Relaxed surfaces of Na2RhF6 (P-31m)

Miller indices refer to the conventional cell with roughly a = 5.5 Å, c = 4.7 Å. A slab's termination, or an adsorbate's site, needn't be the most stable one. Unless it was free, the lattice is the bulk crystal's, which may come from another functional.

A (0001) slab (36 F, 12 Na and 6 Rh atoms), relaxed in r2SCAN with the first 22 atoms held:
54
Lattice="5.4148 0 0 0 9.3787 0 0 0 28.6556" pbc="T T F"
Na 2.707 1.563 12.022
Na 0 3.126 12.022
Na 0 6.252 12.022
Na 2.707 7.816 12.022
F 1.582 0 13.238
F 4.624 1.37 13.238
F 1.916 3.319 13.238
F 4.289 4.689 13.238
F 1.916 6.059 13.238
F 4.624 8.009 13.238
Rh 0 0 14.328
Rh 2.707 4.689 14.328
F 3.833 0 15.418
F 0.791 1.37 15.418
F 3.498 3.319 15.418
F 1.125 4.689 15.418
F 3.498 6.059 15.418
F 0.791 8.009 15.418
Na 2.707 1.563 16.634
Na 0 3.126 16.634
Na 0 6.252 16.634
Na 2.707 7.816 16.634
F 4.85 1.427 8.538
F 1.754 3.486 8.538
F 4.226 4.464 8.538
F 2.142 6.116 8.538
F 4.462 8.175 8.538
F 1.519 9.153 8.538
Na 2.707 1.562 8.75
Na 0 6.252 8.75
Rh 0 -0.001 9.634
Rh 2.707 4.689 9.634
F 3.797 0.167 10.718
F 0.953 1.317 10.717
F 3.371 3.205 10.718
F 1.09 4.856 10.718
F 3.66 6.007 10.717
F 0.664 7.895 10.718
F 4.751 1.484 17.937
F 1.755 3.372 17.938
F 4.325 4.523 17.937
F 2.043 6.174 17.937
F 4.462 8.061 17.938
F 1.618 9.212 17.937
Rh 0 0.001 19.022
Rh 2.707 4.69 19.021
Na 0 3.127 19.905
Na 2.708 7.817 19.905
F 3.896 0.226 20.118
F 0.953 1.204 20.117
F 3.272 3.263 20.117
F 1.189 4.915 20.118
F 3.661 5.893 20.117
F 0.565 7.952 20.117

A (0001) slab (36 F, 12 Na and 6 Rh atoms), relaxed in r2SCAN with the first 18 atoms held:
54
Lattice="5.4148 0 0 0 9.3787 0 0 0 27.4394" pbc="T T F"
Na 2.707 1.563 12.022
Na 0 3.126 12.022
Na 0 6.252 12.022
Na 2.707 7.816 12.022
F 1.582 0 13.238
F 4.624 1.37 13.238
F 1.916 3.319 13.238
F 4.289 4.689 13.238
F 1.916 6.059 13.238
F 4.624 8.009 13.238
Rh 0 0 14.328
Rh 2.707 4.689 14.328
F 3.833 0 15.418
F 0.791 1.37 15.418
F 3.498 3.319 15.418
F 1.125 4.689 15.418
F 3.498 6.059 15.418
F 0.791 8.009 15.418
F 1.526 0 8.279
F 4.652 1.321 8.279
F 1.944 3.368 8.279
F 4.233 4.689 8.279
F 1.944 6.011 8.279
F 4.652 8.057 8.279
Na 2.707 1.563 9.046
Na 0 3.126 9.046
Na 0 6.253 9.046
Na 2.707 7.816 9.046
Rh 0 0 9.46
Rh 2.707 4.689 9.46
F 3.679 0 10.537
F 0.868 1.504 10.537
F 3.575 3.186 10.537
F 0.971 4.689 10.537
F 3.575 6.193 10.537
F 0.868 7.875 10.537
Na 2.707 1.56 16.664
Na 0 3.13 16.664
Na 0 6.249 16.664
Na 2.707 7.819 16.664
F 1.588 0 17.839
F 4.641 1.337 17.835
F 1.934 3.352 17.835
F 4.295 4.689 17.84
F 1.934 6.026 17.835
F 4.641 8.042 17.835
Rh 0.01 0 18.97
Rh 2.718 4.689 18.97
F 0.743 1.353 19.939
F 3.451 3.336 19.939
F 3.451 6.043 19.939
F 0.743 8.025 19.939
F 3.908 0 20.011
F 1.2 4.689 20.011

A (10-10) slab (36 F, 12 Na and 6 Rh atoms), relaxed in r2SCAN:
54
Lattice="7.1126 0 0 -1.1319 7.022 0 0 0 27.325" pbc="T T F"
Na 5.051 1.756 7.527
Na 0.929 5.267 7.527
F 1.446 0.432 7.607
F 1.541 3.079 7.607
F 4.437 3.943 7.607
F 4.531 6.59 7.607
F 3.439 1.565 8.979
Rh 1.494 1.756 8.968
F 6.662 1.947 8.98
F -0.683 5.076 8.979
Rh 4.485 5.267 8.969
F 2.54 5.458 8.98
F 1.418 0.425 10.339
F 1.573 3.086 10.339
F 4.408 3.936 10.339
F 4.563 6.597 10.339
Na 5.051 1.755 10.55
Na 0.929 5.266 10.55
Na 0 0.001 12.09
Na 2.99 3.512 12.09
F 3.654 1.344 12.296
F 6.448 2.167 12.295
F -0.468 4.855 12.296
F 2.325 5.678 12.295
Rh 3.556 0 13.662
F 1.642 0.187 13.663
F 1.348 3.324 13.662
Rh -0.566 3.511 13.662
F 4.633 3.698 13.663
F 4.338 6.835 13.662
F 3.655 1.344 15.03
F 6.449 2.167 15.029
F -0.467 4.855 15.03
F 2.327 5.678 15.029
Na 2.991 3.51 15.235
Na -1.132 7.021 15.235
Na 5.052 1.756 16.775
Na 0.93 5.267 16.775
F 1.418 0.425 16.986
F 1.573 3.086 16.986
F 4.408 3.936 16.986
F 4.563 6.597 16.986
F 3.441 1.564 18.345
F 6.664 1.946 18.346
F -0.682 5.075 18.345
F 2.542 5.457 18.346
Rh 1.496 1.755 18.356
Rh 4.486 5.266 18.357
F 1.449 0.432 19.718
F 1.544 3.079 19.718
F 4.44 3.943 19.718
F 4.535 6.59 19.718
Na 5.052 1.755 19.798
Na 0.93 5.266 19.798

A (10-11) slab (24 F, 8 Na and 4 Rh atoms), relaxed in r2SCAN:
36
Lattice="5.4148 0 0 2.7074 6.5772 0 0 0 28.1597" pbc="T T F"
F 4.5 5.205 7.565
F 7.034 4.485 8.242
F 3.315 0.258 8.995
Rh 5.459 4.991 9.118
F 4.917 3.099 9.238
Na 5.424 0.888 9.431
Na 2.783 3.361 9.774
F 3.843 5.472 10.1
F 1.725 1.664 10.817
F 6.436 4.729 10.791
F 4.28 0.932 11.555
F 3.328 3.376 12.086
Na 2.724 5.688 12.199
Rh 2.704 1.534 12.452
Na 5.406 4.064 12.755
F 4.808 6.283 12.751
F 1.134 2.157 13.354
F 3.661 1.41 14.103
F 7.168 4.832 14.051
F 4.281 4.085 14.8
Na 5.423 2.178 15.399
F 3.314 6.537 15.403
Rh 2.71 4.708 15.702
Na 2.691 0.555 15.955
F 2.087 2.867 16.068
F 6.55 5.31 16.599
F 3.69 4.579 17.337
F 4.394 1.514 17.363
F 1.571 0.771 18.054
Na 2.632 2.882 18.38
Na 5.406 5.354 18.723
F 5.912 3.145 18.916
Rh 5.371 1.252 19.036
F 7.514 5.984 19.16
F 3.795 1.758 19.912
F 0.915 1.038 20.589

A (20-21) slab (60 F, 20 Na and 10 Rh atoms), relaxed in r2SCAN:
90
Lattice="10.6957 0 0 2.7413 10.4769 0 0 0 26.6106" pbc="T T F"
F 1.25 3.436 7.544
F 2.621 8.674 7.544
F 9.64 2.379 8.333
F 11.011 7.617 8.333
F 1.126 0.86 8.403
F 2.497 6.098 8.403
Na 8.351 0.598 8.712
Na 9.722 5.837 8.713
Rh 0.716 2.56 9.073
Rh 2.087 7.798 9.073
F 8.045 4.505 9.613
F 9.416 9.743 9.613
F 2.547 2.691 9.815
F 3.918 7.929 9.815
F 11.011 4.308 9.857
F 12.381 9.546 9.857
Na 2.568 4.846 10.216
Na 3.939 10.085 10.216
F 5.72 3.445 10.423
F 7.091 8.684 10.423
F 7.884 1.867 10.534
F 9.254 7.106 10.534
F 10.86 1.683 10.74
F 12.231 6.922 10.74
Na 4.303 1.687 10.758
Na 5.674 6.925 10.758
Rh 7.435 3.658 11.185
Rh 8.806 8.897 11.185
F 2.763 0.237 11.693
F 4.134 5.475 11.693
Na 9.064 0.446 11.768
Na 10.434 5.684 11.768
F 5.602 0.2 11.864
F 6.973 5.438 11.864
F 9.164 3.845 12.002
F 10.535 9.083 12.002
F 1.774 4.454 12.375
F 3.144 9.693 12.375
F 3.983 2.936 12.705
F 5.354 8.174 12.705
Na 11.016 2.734 12.825
F 6.854 2.822 12.814
Na 12.386 7.973 12.825
F 8.225 8.061 12.815
Rh 3.494 4.683 13.305
Rh 4.865 9.921 13.305
F 9.459 1.305 13.796
Na 5.297 1.393 13.786
F 10.83 6.544 13.796
Na 6.668 6.631 13.786
F 1.634 1.192 13.905
F 3.005 6.43 13.905
F 5.214 4.912 14.236
F 6.585 10.15 14.236
F 7.149 0.282 14.609
F 8.52 5.521 14.609
F 10.711 3.928 14.747
F 12.081 9.166 14.747
Na 7.25 3.681 14.842
Na 8.62 8.92 14.843
F 2.854 3.891 14.917
F 4.225 9.129 14.917
Rh 8.878 0.469 15.426
Rh 10.249 5.708 15.426
Na 1.314 2.44 15.853
F 5.453 2.444 15.871
Na 2.685 7.679 15.853
F 6.823 7.682 15.871
F 8.429 2.26 16.076
F 9.8 7.498 16.077
F 10.593 0.682 16.187
F 11.964 5.92 16.188
Na 4.42 4.52 16.395
Na 5.791 9.758 16.395
F 3.07 1.436 16.795
F 6.673 5.058 16.754
F 4.441 6.675 16.795
F 8.044 10.296 16.754
F 9.638 4.861 16.998
F 11.009 10.099 16.997
Rh 4.901 1.568 17.538
Rh 6.272 6.806 17.538
Na 7.962 3.529 17.898
Na 9.332 8.768 17.898
F 4.491 3.267 18.207
F 5.862 8.506 18.207
F 6.673 1.748 18.278
F 8.043 6.987 18.278
F 4.367 0.691 19.067
F 5.738 5.93 19.067
